Relaxed crystal structures

Li2Ti4O7(OH) (Pc), relaxed in r2SCAN:
{"group": "Pc", "cell": {"a": 6.009, "b": 6.007, "c": 10.32, "beta": 125.13}, "sites": [["Li", "2a", 0, 0.2416, 0], ["Li", "2a", 0.4636, 0.2494, 0.8249], ["Ti", "2a", 0.3474, 0.2485, 0.4553], ["Ti", "2a", 0.8491, 0.008, 0.6971], ["Ti", "2a", 0.8557, 0.2524, 0.4659], ["Ti", "2a", 0.8766, 0.4929, 0.7097], ["O", "2a", 0.0769, 0.2475, 0.2114], ["O", "2a", 0.08, 0.2453, 0.7006], ["O", "2a", 0.0839, 0.0336, 0.4406], ["O", "2a", 0.0872, 0.4789, 0.4458], ["O", "2a", 0.613, 0.4728, 0.4687], ["O", "2a", 0.6153, 0.02, 0.4622], ["O", "2a", 0.6321, 0.2516, 0.7003], ["O", "2a", 0.6363, 0.2557, 0.2154], ["H", "2a", 0.4446, 0.2845, 0.1427]]}
